Relaxed structures from a DFT study of In on Si's site at the Si core of the basal 30° Shockley partial in SiC (P63mc)

They can include metastable forms and reference structures, such as a clean host or a free molecule. Learned potentials proposed many of the starting structures, and made any amorphous part.

The defect in the dipole's cell (C448InSi447, charge +1), relaxed in r2SCAN:
896
Lattice="19.1785 -20.1684 -0.681 18.2296 20.1684 0.7312 0 0 12.3107" pbc="T T T"
C 20.701 -0.315 0.033
Si 11.867 0.265 0.05
Si 17.14 0.311 0.041
Si 20.81 -2.205 0.147
C 15.392 -0.33 0.094
C 17.276 -17.957 0.181
Si 20.839 -17.332 0.188
C 20.889 -15.442 0.243
C 20.893 -5.357 0.25
Si 19.101 -4.731 0.235
C 19.047 -2.836 0.168
C 24.409 -2.836 0.204
Si 15.488 -2.219 0.199
Si 26.181 -2.177 0.229
C 15.556 -15.434 0.276
Si 19.117 -14.808 0.253
C 19.142 -12.914 0.286
C 24.502 -12.928 0.312
Si 15.588 -12.285 0.321
Si 20.927 -12.291 0.289
C 15.593 -10.402 0.323
C 20.932 -10.4 0.302
Si 17.37 -9.771 0.301
Si 22.713 -9.767 0.324
C 17.361 -7.879 0.287
C 22.704 -7.866 0.32
Si 15.582 -7.26 0.3
Si 20.916 -7.249 0.288
C 15.561 -5.375 0.275
Si 13.78 -4.755 0.314
Si 24.459 -4.72 0.287
C 13.74 -2.862 0.279
Si 10.249 -2.317 0.338
C 13.808 -12.901 0.361
C 10.257 -10.386 0.428
C 26.288 -10.407 0.384
Si 12.038 -9.77 0.375
Si 28.071 -9.775 0.449
C 12.033 -7.89 0.357
Si 10.253 -7.282 0.418
Si 26.283 -7.223 0.392
C 10.249 -5.412 0.422
C 26.275 -5.309 0.361
C 28.066 -7.861 0.474
Si 8.479 -4.783 0.496
Si 29.897 -4.723 0.543
C 8.486 -2.906 0.535
C 31.676 -5.358 0.59
C 29.945 -2.831 0.606
Si 4.999 -2.221 0.648
Si 8.667 0.248 0.591
C 3.221 -2.845 0.661
Si 31.76 -2.202 0.681
C 5.075 -0.328 0.746
C 31.904 -0.303 0.834
Si 3.329 0.312 0.772
Si 30.182 0.347 0.845
Si 35.433 0.321 0.826
C 3.427 2.202 0.869
Si 7.051 2.787 0.936
Si 33.751 2.848 0.947
C 8.848 2.114 0.989
C 30.217 2.237 1.004
C 7.091 4.684 0.994
Si 5.305 5.336 0.961
Si 7.112 7.856 1.039
Si 28.506 2.977 1.126
Si 10.698 5.295 1.122
Si 32.025 5.38 1.061
C 10.69 7.21 1.123
C 28.494 4.831 1.18
Si 26.709 5.431 1.247
C 26.71 7.303 1.238
Si 12.473 7.85 1.206
Si 28.489 7.913 1.175
C 12.465 9.751 1.215
Si 24.925 10.404 1.23
C 24.928 12.283 1.224
Si 12.475 12.915 1.244
C 24.994 2.266 1.331
C 12.497 4.683 1.26
C 23.178 4.758 1.332
Si 16.075 5.35 1.332
C 16.052 7.245 1.286
C 21.382 7.267 1.315
Si 17.827 7.876 1.307
Si 23.15 7.904 1.29
C 17.818 9.765 1.293
C 23.148 9.781 1.269
Si 14.249 10.386 1.26
Si 19.596 10.4 1.294
C 14.255 12.288 1.278
C 19.604 12.293 1.299
Si 17.828 12.914 1.306
Si 23.158 12.911 1.27
C 17.854 14.804 1.335
C 23.174 14.793 1.3
Si 16.083 15.435 1.332
Si 21.411 15.431 1.334
C 14.34 2.189 1.428
C 19.703 2.215 1.442
Si 12.523 2.785 1.357
Si 17.913 2.838 1.436
Si 23.211 2.874 1.387
C 17.864 4.726 1.365
Si 21.398 5.377 1.352
C 16.135 17.332 1.39
Si 17.927 17.963 1.409
Si 25.044 0.376 1.485
C 18.01 19.858 1.487
C 18.053 -0.323 1.586
C 23.33 -0.299 1.578
Si 14.449 0.298 1.606
Si 19.796 0.32 1.553
C 19.935 -17.959 1.712
Si 18.174 -17.327 1.729
C 16.39 -2.847 1.738
C 21.722 -2.826 1.71
Si 18.144 -2.212 1.695
Si 23.49 -2.194 1.707
C 12.661 -0.351 1.698
C 18.219 -15.439 1.785
Si 16.453 -14.802 1.815
Si 21.795 -14.816 1.792
C 16.473 -12.911 1.849
C 21.82 -12.917 1.825
Si 18.255 -12.289 1.83
Si 23.607 -12.297 1.849
C 18.26 -10.402 1.839
Si 20.039 -9.77 1.839
C 14.694 -7.879 1.848
C 20.029 -7.874 1.828
Si 18.246 -7.254 1.819
C 18.223 -5.366 1.786
C 23.575 -5.347 1.83
Si 16.438 -4.739 1.797
Si 21.775 -4.725 1.784
C 27.181 -2.745 1.835
Si 12.826 -2.233 1.81
Si 12.928 -12.268 1.911
C 12.929 -10.394 1.905
C 23.609 -10.399 1.869
Si 14.704 -9.768 1.866
Si 25.393 -9.766 1.914
C 25.386 -7.854 1.922
Si 12.913 -7.263 1.884
Si 23.593 -7.241 1.866
C 12.893 -5.378 1.869
Si 11.113 -4.756 1.945
Si 27.18 -4.679 1.91
Si 9.364 -9.769 1.975
C 9.362 -7.896 1.962
Si 7.589 -7.273 2.023
Si 28.963 -7.236 2.032
C 7.598 -5.399 2.045
C 28.968 -5.33 2.048
C 11.066 -2.831 1.952
Si 5.839 -4.749 2.104
Si 7.665 -2.258 2.116
Si 29.015 -2.19 2.11
Si 32.584 -4.729 2.151
C 5.877 -2.856 2.161
C 32.637 -2.83 2.216
Si 2.351 -2.209 2.211
C 7.828 -0.367 2.195
Si 34.439 -2.204 2.256
C 2.424 -0.314 2.288
C 29.159 -0.277 2.333
Si 0.674 0.319 2.308
Si 6.028 0.287 2.275
C 34.531 -0.307 2.356
Si 32.782 0.332 2.381
C 6.127 2.174 2.442
Si 4.347 2.819 2.425
C 32.853 2.22 2.482
Si 31.107 2.868 2.544
C 4.396 4.712 2.484
Si 9.781 2.726 2.62
C 9.792 4.645 2.625
C 31.129 4.753 2.606
Si 8.001 5.307 2.558
C 8.008 7.22 2.584
Si 27.602 0.542 2.722
C 27.596 2.339 2.697
Si 29.378 5.432 2.694
C 29.38 7.303 2.706
Si 9.793 7.846 2.652
C 9.787 9.752 2.679
Si 11.57 10.388 2.744
Si 25.821 2.931 2.845
C 25.826 4.794 2.809
Si 13.395 5.328 2.801
C 13.375 7.23 2.761
C 24.043 7.285 2.826
Si 15.154 7.865 2.812
Si 25.816 7.91 2.781
C 15.144 9.758 2.807
C 20.485 9.772 2.832
C 25.815 9.781 2.761
Si 16.925 10.393 2.829
Si 22.261 10.406 2.812
C 11.569 12.297 2.768
C 16.932 12.29 2.84
C 22.267 12.292 2.812
Si 15.154 12.912 2.827
Si 20.495 12.916 2.838
C 11.607 2.135 2.899
C 22.351 2.231 2.949
C 15.191 4.713 2.872
C 20.524 4.737 2.903
Si 18.741 5.362 2.897
Si 24.047 5.404 2.854
C 18.72 7.256 2.854
Si 20.491 7.887 2.851
C 15.179 14.805 2.856
C 20.517 14.802 2.867
Si 18.751 15.435 2.883
C 18.797 17.329 2.938
C 17.036 2.206 2.985
Si 15.237 2.824 2.956
Si 20.569 2.85 2.966
C 15.401 -0.334 3.138
C 20.686 -0.313 3.115
C 26.036 -0.266 3.081
Si 17.145 0.31 3.099
Si 22.423 0.336 3.08
C 19.044 -2.836 3.249
Si 20.805 -2.202 3.227
C 17.275 -17.956 3.257
Si 20.842 -17.332 3.263
C 20.891 -15.442 3.32
Si 19.119 -14.808 3.329
C 15.562 -5.375 3.35
C 20.892 -5.357 3.329
Si 19.099 -4.731 3.315
C 13.741 -2.866 3.336
C 24.437 -2.797 3.281
Si 15.488 -2.222 3.264
Si 26.222 -2.162 3.316
Si 11.791 0.255 3.298
C 15.557 -15.432 3.353
C 13.809 -12.901 3.437
C 19.143 -12.913 3.364
C 24.5 -12.925 3.39
Si 15.589 -12.284 3.396
Si 20.927 -12.291 3.366
C 15.593 -10.402 3.398
C 20.932 -10.4 3.38
Si 17.37 -9.771 3.378
Si 22.713 -9.768 3.403
C 12.033 -7.89 3.434
C 17.361 -7.879 3.363
C 22.703 -7.868 3.401
Si 15.582 -7.26 3.378
Si 20.916 -7.248 3.366
C 26.276 -5.309 3.443
Si 13.781 -4.757 3.386
Si 24.47 -4.705 3.365
C 10.256 -10.385 3.506
C 26.287 -10.407 3.462
Si 12.037 -9.77 3.451
Si 28.07 -9.775 3.528
Si 10.252 -7.283 3.486
Si 26.282 -7.223 3.472
C 10.247 -5.414 3.493
C 28.065 -7.861 3.553
Si 8.476 -4.789 3.585
Si 29.888 -4.704 3.614
C 8.474 -2.916 3.646
Si 10.228 -2.316 3.599
C 31.668 -5.349 3.666
C 3.222 -2.844 3.733
C 29.92 -2.79 3.667
Si 5.002 -2.221 3.717
Si 31.743 -2.195 3.751
C 5.086 -0.327 3.789
Si 3.334 0.312 3.829
Si 8.594 0.263 3.841
C 31.835 -0.293 3.89
Si 35.433 0.322 3.901
C 3.431 2.202 3.943
Si 30.1 0.376 3.974
Si 7.037 2.802 4.021
Si 33.75 2.851 4.024
Si 5.301 5.341 4.04
C 8.813 2.138 4.085
C 30.2 2.251 4.086
C 7.083 4.694 4.074
Si 32.026 5.38 4.137
Si 7.111 7.856 4.117
C 10.218 -0.506 4.162
Si 28.479 2.947 4.237
C 28.483 4.806 4.24
Si 10.7 5.295 4.197
C 10.691 7.21 4.199
C 12.503 4.688 4.332
Si 26.707 5.425 4.327
C 26.71 7.299 4.314
Si 12.473 7.85 4.283
Si 28.488 7.915 4.251
C 12.465 9.752 4.293
C 23.149 9.778 4.346
Si 14.248 10.388 4.338
Si 24.925 10.404 4.307
C 24.929 12.284 4.3
Si 12.471 12.92 4.321
Si 23.158 12.911 4.346
C 24.987 2.261 4.414
Si 12.536 2.796 4.428
C 17.863 4.725 4.443
C 23.179 4.757 4.411
Si 16.074 5.348 4.41
Si 21.399 5.377 4.429
C 16.051 7.245 4.364
C 21.383 7.267 4.392
Si 17.826 7.876 4.385
Si 23.152 7.901 4.367
C 17.818 9.765 4.371
Si 19.596 10.4 4.372
C 14.252 12.291 4.356
C 19.603 12.292 4.377
Si 17.828 12.914 4.384
C 17.854 14.804 4.413
C 23.175 14.793 4.372
Si 16.084 15.436 4.409
Si 21.411 15.432 4.409
C 14.356 2.191 4.5
C 19.701 2.215 4.521
Si 17.911 2.836 4.515
Si 23.209 2.872 4.466
C 16.136 17.332 4.466
Si 17.928 17.963 4.487
C 23.344 -0.294 4.621
Si 19.787 0.32 4.633
Si 25.069 0.374 4.567
C 18.009 19.859 4.566
C 18.036 -0.321 4.668
Si 14.534 0.298 4.669
C 19.939 -17.96 4.788
Si 18.176 -17.327 4.804
C 16.38 -2.843 4.817
C 21.727 -2.824 4.784
Si 18.137 -2.21 4.774
Si 23.493 -2.183 4.783
C 12.846 -0.366 4.755
C 18.22 -15.438 4.862
Si 16.454 -14.801 4.892
Si 21.792 -14.812 4.871
C 16.473 -12.909 4.927
C 21.818 -12.915 4.903
Si 18.255 -12.288 4.908
Si 23.607 -12.297 4.928
C 18.26 -10.401 4.916
C 23.61 -10.399 4.948
Si 14.708 -9.774 4.943
Si 20.039 -9.769 4.916
C 14.705 -7.892 4.925
C 20.028 -7.873 4.906
Si 18.244 -7.253 4.897
Si 23.595 -7.237 4.942
C 12.927 -5.417 4.946
C 18.22 -5.365 4.864
C 23.578 -5.339 4.904
Si 16.433 -4.737 4.875
Si 21.777 -4.722 4.861
C 27.189 -2.74 4.916
Si 12.872 -2.26 4.884
Si 12.927 -12.269 4.986
C 12.929 -10.394 4.982
Si 25.393 -9.766 4.993
C 9.364 -7.887 5.041
C 25.386 -7.852 5.001
Si 12.93 -7.283 4.961
Si 11.153 -4.836 5.019
Si 27.184 -4.672 4.99
C 11.166 -3.007 5.022
Si 9.365 -9.764 5.053
Si 7.587 -7.274 5.102
Si 28.965 -7.232 5.108
C 7.59 -5.404 5.125
C 28.972 -5.321 5.122
Si 5.829 -4.755 5.182
Si 32.583 -4.726 5.226
C 5.844 -2.869 5.241
Si 7.602 -2.25 5.198
Si 29.016 -2.157 5.208
C 32.633 -2.825 5.282
Si 2.359 -2.209 5.287
Si 34.436 -2.203 5.326
C 7.616 -0.357 5.295
C 2.444 -0.314 5.363
C 34.522 -0.305 5.417
Si 0.685 0.318 5.382
Si 5.931 0.303 5.366
Si 32.772 0.335 5.443
C 29.145 -0.256 5.47
C 6.102 2.188 5.522
Si 4.336 2.831 5.505
C 32.849 2.223 5.553
Si 31.105 2.874 5.626
C 4.39 4.72 5.562
Si 8.003 5.308 5.635
Si 9.8 2.739 5.687
C 9.797 4.652 5.702
C 31.129 4.757 5.68
C 8.009 7.22 5.662
Si 9.793 7.845 5.73
C 27.588 2.376 5.78
Si 29.375 5.428 5.761
C 13.374 7.228 5.839
C 29.378 7.3 5.775
C 9.787 9.752 5.756
C 25.816 9.782 5.838
Si 11.569 10.389 5.821
C 11.569 12.299 5.846
C 10.244 -0.515 5.901
Si 25.831 2.938 5.919
C 25.821 4.801 5.888
Si 13.392 5.325 5.882
Si 24.047 5.406 5.933
C 18.721 7.255 5.931
C 24.042 7.287 5.904
Si 15.153 7.864 5.89
Si 20.492 7.886 5.928
Si 25.817 7.91 5.859
C 15.143 9.758 5.884
C 20.486 9.771 5.909
Si 16.925 10.393 5.907
Si 22.262 10.405 5.889
C 16.931 12.291 5.918
C 22.269 12.293 5.889
Si 15.153 12.913 5.904
Si 20.496 12.916 5.916
C 15.178 14.807 5.932
C 20.519 14.802 5.945
C 11.637 2.154 5.958
C 22.356 2.23 6.028
Si 15.233 2.823 6.037
Si 20.572 2.849 6.045
C 15.189 4.712 5.952
C 20.527 4.736 5.98
Si 18.743 5.362 5.974
Si 18.753 15.436 5.96
C 18.802 17.33 6.014
C 25.943 -0.285 6.094
Si 22.446 0.336 6.146
Si 27.582 0.558 6.142
C 17.033 2.206 6.067
C 15.391 -0.33 6.249
C 20.702 -0.313 6.187
Si 11.867 0.265 6.205
Si 17.139 0.311 6.197
C 17.276 -17.955 6.33
Si 20.84 -17.332 6.343
C 19.048 -2.835 6.324
Si 20.811 -2.202 6.303
C 15.557 -15.43 6.427
C 20.889 -15.442 6.399
Si 19.118 -14.808 6.408
C 19.142 -12.913 6.442
Si 20.927 -12.291 6.444
C 17.361 -7.879 6.442
Si 20.916 -7.247 6.444
C 15.56 -5.375 6.43
C 20.894 -5.355 6.406
Si 19.101 -4.731 6.391
Si 24.469 -4.703 6.443
C 13.74 -2.862 6.434
C 24.428 -2.803 6.358
Si 15.487 -2.219 6.354
Si 26.204 -2.148 6.378
C 13.809 -12.898 6.513
C 24.502 -12.928 6.468
Si 15.589 -12.284 6.475
C 15.593 -10.401 6.479
C 20.932 -10.399 6.458
C 26.288 -10.406 6.54
Si 12.038 -9.769 6.53
Si 17.37 -9.771 6.457
Si 22.713 -9.766 6.48
C 12.033 -7.889 6.512
C 22.704 -7.864 6.477
Si 15.582 -7.259 6.455
C 26.278 -5.303 6.521
Si 13.78 -4.755 6.469
Si 10.249 -2.317 6.494
C 10.257 -10.384 6.581
Si 28.071 -9.774 6.604
C 28.066 -7.859 6.629
Si 10.253 -7.282 6.573
Si 26.283 -7.219 6.55
C 10.249 -5.412 6.578
C 31.673 -5.351 6.742
Si 8.479 -4.783 6.651
Si 29.896 -4.704 6.689
C 8.486 -2.906 6.691
C 29.939 -2.799 6.738
Si 8.667 0.248 6.747
C 3.221 -2.845 6.816
Si 5 -2.221 6.803
Si 31.759 -2.194 6.826
C 5.076 -0.327 6.901
Si 3.329 0.312 6.927
C 31.885 -0.295 6.962
Si 35.435 0.323 6.969
Si 30.155 0.354 7.034
C 3.428 2.202 7.024
C 8.848 2.114 7.145
Si 7.051 2.787 7.091
Si 33.75 2.852 7.097
C 7.091 4.684 7.15
Si 5.305 5.336 7.117
C 30.206 2.249 7.162
Si 32.026 5.383 7.214
Si 7.112 7.857 7.195
Si 28.488 2.984 7.297
C 28.494 4.835 7.315
Si 10.698 5.295 7.278
C 10.69 7.21 7.279
Si 28.488 7.915 7.325
C 12.497 4.683 7.416
Si 26.711 5.428 7.404
C 16.052 7.246 7.44
C 26.709 7.302 7.392
Si 12.473 7.851 7.361
Si 23.152 7.9 7.445
C 12.465 9.752 7.37
C 17.818 9.765 7.448
C 23.149 9.778 7.424
Si 14.249 10.388 7.416
Si 19.596 10.4 7.449
Si 24.925 10.404 7.385
C 14.253 12.29 7.434
C 24.928 12.283 7.379
Si 12.473 12.919 7.399
Si 23.158 12.911 7.425
C 25 2.255 7.493
Si 12.523 2.785 7.513
Si 23.218 2.869 7.547
C 17.864 4.726 7.52
C 23.182 4.754 7.489
Si 16.075 5.35 7.487
Si 21.401 5.375 7.507
C 21.384 7.265 7.47
Si 17.827 7.876 7.462
C 19.604 12.293 7.454
Si 17.828 12.914 7.461
C 17.854 14.804 7.489
C 23.174 14.793 7.455
Si 16.084 15.436 7.485
Si 21.411 15.432 7.489
C 16.136 17.333 7.538
Si 25.071 0.362 7.64
C 14.34 2.189 7.584
C 19.703 2.215 7.598
Si 17.913 2.838 7.592
Si 17.928 17.963 7.56
C 18.011 19.859 7.634
C 18.053 -0.322 7.741
C 23.346 -0.298 7.716
Si 19.796 0.32 7.706
Si 18.144 -2.211 7.85
Si 14.449 0.298 7.762
C 19.934 -17.959 7.866
Si 18.173 -17.328 7.882
C 18.218 -15.439 7.94
Si 21.795 -14.816 7.948
C 18.223 -5.366 7.941
Si 21.778 -4.722 7.939
C 16.39 -2.847 7.893
C 21.728 -2.824 7.864
Si 23.497 -2.187 7.865
C 12.661 -0.351 7.853
Si 16.451 -14.802 7.97
C 16.472 -12.911 8.005
C 21.82 -12.917 7.981
Si 18.254 -12.289 7.986
Si 23.607 -12.297 8.004
C 18.26 -10.402 7.994
C 23.61 -10.399 8.024
Si 14.705 -9.767 8.021
Si 20.039 -9.77 7.994
C 14.695 -7.878 8.003
C 20.029 -7.874 7.983
Si 12.913 -7.263 8.039
Si 18.246 -7.254 7.974
Si 23.595 -7.236 8.021
C 12.893 -5.378 8.024
C 23.58 -5.337 7.983
Si 16.438 -4.739 7.952
C 27.208 -2.719 7.987
Si 12.826 -2.233 7.966
Si 12.93 -12.264 8.064
C 12.93 -10.391 8.06
Si 9.364 -9.769 8.131
Si 25.393 -9.765 8.07
C 9.362 -7.896 8.118
C 25.387 -7.851 8.078
Si 11.113 -4.756 8.1
Si 27.191 -4.662 8.065
C 11.066 -2.831 8.108
Si 7.589 -7.273 8.178
Si 28.965 -7.233 8.184
C 7.598 -5.399 8.2
C 28.975 -5.325 8.196
Si 5.838 -4.749 8.259
Si 32.587 -4.729 8.303
C 5.876 -2.856 8.317
Si 7.665 -2.258 8.272
Si 29.062 -2.169 8.285
C 32.643 -2.83 8.359
Si 2.35 -2.209 8.365
Si 34.444 -2.202 8.403
C 7.827 -0.367 8.35
C 2.422 -0.314 8.442
Si 6.027 0.287 8.43
C 34.55 -0.307 8.491
Si 0.672 0.319 8.46
Si 32.807 0.334 8.514
Si 27.657 0.558 8.517
C 29.299 -0.294 8.573
C 6.127 2.174 8.598
C 32.858 2.225 8.627
Si 4.346 2.819 8.581
C 4.396 4.712 8.639
Si 31.11 2.874 8.701
Si 8.002 5.307 8.713
C 8.008 7.22 8.739
Si 9.781 2.726 8.775
C 9.792 4.645 8.781
C 31.132 4.76 8.756
Si 29.384 5.447 8.835
Si 9.793 7.846 8.807
C 9.787 9.753 8.833
C 27.631 2.38 8.866
C 13.376 7.23 8.916
C 29.383 7.315 8.851
Si 25.816 7.912 8.936
C 25.815 9.782 8.915
Si 11.57 10.388 8.899
C 11.57 12.297 8.923
Si 25.853 2.923 9.001
C 15.191 4.713 9.027
C 25.829 4.793 8.966
Si 13.395 5.328 8.957
Si 24.052 5.402 9.011
C 18.72 7.255 9.009
C 24.043 7.285 8.982
Si 15.154 7.865 8.967
Si 20.492 7.886 9.005
C 15.144 9.758 8.961
C 20.485 9.771 8.987
Si 16.926 10.393 8.984
Si 22.261 10.406 8.966
C 16.933 12.29 8.995
C 22.267 12.292 8.966
Si 15.155 12.912 8.982
Si 20.495 12.916 8.993
C 15.182 14.806 9.009
C 20.517 14.802 9.022
Si 18.75 15.435 9.038
C 11.607 2.135 9.054
C 17.036 2.206 9.14
C 22.354 2.23 9.105
Si 15.237 2.824 9.111
Si 20.571 2.849 9.122
C 20.526 4.736 9.058
Si 18.742 5.362 9.052
C 18.796 17.33 9.092
C 26.074 -0.241 9.221
Si 22.428 0.335 9.223
C 15.401 -0.334 9.294
C 20.69 -0.314 9.264
Si 17.145 0.31 9.254
C 17.276 -17.957 9.411
Si 20.84 -17.333 9.419
C 19.045 -2.836 9.403
C 24.45 -2.789 9.436
Si 15.488 -2.222 9.419
Si 20.807 -2.203 9.381
C 15.556 -15.433 9.508
C 20.89 -15.443 9.476
Si 19.117 -14.809 9.485
C 19.142 -12.914 9.519
C 24.5 -12.925 9.545
Si 20.927 -12.291 9.521
C 20.931 -10.4 9.535
Si 17.37 -9.771 9.534
C 17.361 -7.879 9.518
Si 15.582 -7.259 9.533
Si 20.915 -7.249 9.52
C 15.562 -5.375 9.505
C 20.892 -5.357 9.482
Si 13.781 -4.757 9.542
Si 19.1 -4.731 9.469
Si 24.477 -4.697 9.52
C 13.741 -2.866 9.491
Si 26.243 -2.132 9.464
Si 11.791 0.255 9.454
C 13.808 -12.899 9.592
Si 15.588 -12.285 9.552
C 15.593 -10.402 9.553
C 26.288 -10.406 9.617
Si 12.038 -9.769 9.606
Si 22.713 -9.768 9.557
C 12.033 -7.889 9.589
C 22.703 -7.868 9.552
Si 10.253 -7.284 9.642
Si 26.285 -7.218 9.626
C 10.247 -5.414 9.648
C 26.283 -5.301 9.596
C 10.258 -10.384 9.661
Si 28.071 -9.773 9.682
C 28.067 -7.859 9.706
Si 8.476 -4.789 9.74
C 31.68 -5.36 9.82
Si 29.903 -4.722 9.764
C 8.474 -2.916 9.801
C 29.959 -2.836 9.811
Si 10.228 -2.316 9.754
C 3.221 -2.844 9.888
Si 5.001 -2.221 9.872
Si 31.773 -2.194 9.903
C 5.084 -0.327 9.944
C 31.942 -0.298 10.029
Si 3.332 0.312 9.984
Si 8.594 0.262 9.996
Si 30.217 0.344 10.085
Si 35.435 0.321 10.055
C 3.43 2.201 10.098
C 8.813 2.138 10.241
C 30.225 2.246 10.241
Si 7.037 2.802 10.176
Si 33.751 2.848 10.177
C 7.083 4.694 10.229
Si 5.301 5.341 10.195
C 10.218 -0.506 10.317
Si 32.025 5.382 10.292
Si 7.112 7.857 10.272
Si 28.509 2.996 10.367
C 28.503 4.851 10.379
Si 10.7 5.295 10.352
C 10.691 7.21 10.355
Si 12.473 7.85 10.438
Si 28.49 7.915 10.405
C 12.465 9.751 10.447
C 12.503 4.688 10.487
Si 26.714 5.433 10.479
C 16.052 7.244 10.518
C 21.383 7.267 10.547
C 26.71 7.306 10.468
Si 17.826 7.876 10.54
Si 23.15 7.904 10.521
C 17.818 9.765 10.526
C 23.149 9.781 10.5
Si 14.25 10.386 10.493
Si 19.596 10.4 10.527
Si 24.926 10.405 10.462
C 14.256 12.287 10.511
C 19.604 12.293 10.532
C 24.929 12.284 10.456
Si 12.477 12.914 10.476
Si 17.829 12.914 10.539
Si 23.158 12.911 10.501
C 23.174 14.793 10.528
C 24.996 2.259 10.574
Si 12.536 2.796 10.584
Si 23.217 2.872 10.622
C 17.863 4.725 10.598
C 23.179 4.757 10.566
Si 16.074 5.348 10.565
Si 21.4 5.377 10.583
C 17.854 14.804 10.568
Si 16.084 15.436 10.564
Si 21.411 15.432 10.565
C 16.135 17.333 10.62
Si 17.927 17.963 10.642
Si 25.048 0.362 10.715
C 14.356 2.191 10.655
C 19.701 2.214 10.676
Si 17.911 2.836 10.67
C 18.011 19.858 10.72
C 18.038 -0.321 10.822
C 23.329 -0.303 10.769
Si 14.534 0.298 10.824
Si 19.79 0.319 10.786
C 19.937 -17.961 10.945
C 21.725 -2.828 10.937
Si 18.138 -2.21 10.928
Si 23.493 -2.194 10.938
C 12.846 -0.366 10.91
Si 18.174 -17.329 10.961
C 18.218 -15.44 11.018
Si 16.451 -14.803 11.048
Si 21.792 -14.812 11.026
C 18.22 -5.365 11.019
Si 16.433 -4.738 11.03
Si 21.777 -4.725 11.014
C 16.38 -2.843 10.972
Si 12.872 -2.26 11.04
C 16.472 -12.911 11.083
C 21.818 -12.915 11.059
Si 12.927 -12.268 11.144
Si 18.254 -12.289 11.064
Si 23.607 -12.297 11.083
C 12.929 -10.393 11.138
C 18.259 -10.402 11.072
C 23.61 -10.399 11.102
Si 14.709 -9.774 11.099
Si 20.038 -9.77 11.071
Si 25.393 -9.766 11.146
C 14.705 -7.892 11.081
C 20.028 -7.874 11.061
Si 12.93 -7.283 11.117
Si 18.244 -7.254 11.052
Si 23.594 -7.24 11.094
C 12.927 -5.417 11.102
C 23.577 -5.346 11.052
Si 27.191 -4.665 11.144
C 27.212 -2.724 11.077
Si 9.366 -9.765 11.209
C 9.365 -7.888 11.196
C 25.387 -7.853 11.153
Si 11.153 -4.836 11.174
C 11.166 -3.007 11.177
Si 7.588 -7.275 11.257
Si 28.966 -7.234 11.263
C 7.59 -5.404 11.281
C 28.977 -5.327 11.278
Si 5.828 -4.755 11.338
Si 29.094 -2.202 11.348
Si 32.585 -4.73 11.383
C 5.843 -2.869 11.396
C 32.639 -2.83 11.445
Si 7.602 -2.25 11.353
Si 2.357 -2.209 11.444
Si 34.441 -2.204 11.487
C 7.615 -0.358 11.45
C 2.442 -0.314 11.52
Si 0.681 0.317 11.54
Si 5.93 0.303 11.521
C 29.464 -0.388 11.574
C 34.543 -0.309 11.584
Si 32.798 0.327 11.604
C 6.102 2.188 11.678
C 32.86 2.218 11.713
Si 4.336 2.831 11.661
C 4.389 4.72 11.717
In 27.621 0.479 11.764
Si 9.8 2.739 11.843
Si 31.115 2.87 11.773
C 31.131 4.755 11.838
Si 8.003 5.308 11.79
C 8.009 7.22 11.817
C 27.61 2.553 11.921
C 9.797 4.652 11.857
Si 29.378 5.432 11.919
C 29.379 7.303 11.937
Si 9.793 7.845 11.885
C 9.787 9.752 11.911
C 25.808 4.829 12.041
Si 13.392 5.325 12.038
C 13.374 7.228 11.995
Si 15.153 7.863 12.045
Si 25.816 7.912 12.014
C 15.144 9.757 12.039
C 25.816 9.784 11.994
Si 11.57 10.387 11.977
Si 22.261 10.406 12.044
C 11.57 12.296 12.001
C 22.269 12.294 12.044
C 10.244 -0.515 12.056
C 11.638 2.154 12.114
Si 25.838 2.97 12.068
C 15.189 4.712 12.108
C 20.526 4.736 12.135
Si 18.743 5.362 12.129
Si 24.041 5.419 12.087
C 18.721 7.255 12.086
C 24.037 7.297 12.06
Si 20.492 7.887 12.083
C 20.486 9.772 12.065
Si 16.926 10.393 12.062
C 16.933 12.29 12.073
Si 15.155 12.911 12.06
Si 20.496 12.916 12.071
C 15.18 14.805 12.088
C 20.519 14.803 12.1
Si 18.752 15.436 12.116
C 17.033 2.206 12.222
C 22.355 2.228 12.181
Si 15.233 2.823 12.192
Si 20.571 2.849 12.199
C 18.8 17.331 12.171
C 25.817 -0.359 12.319
Si 22.442 0.335 12.304
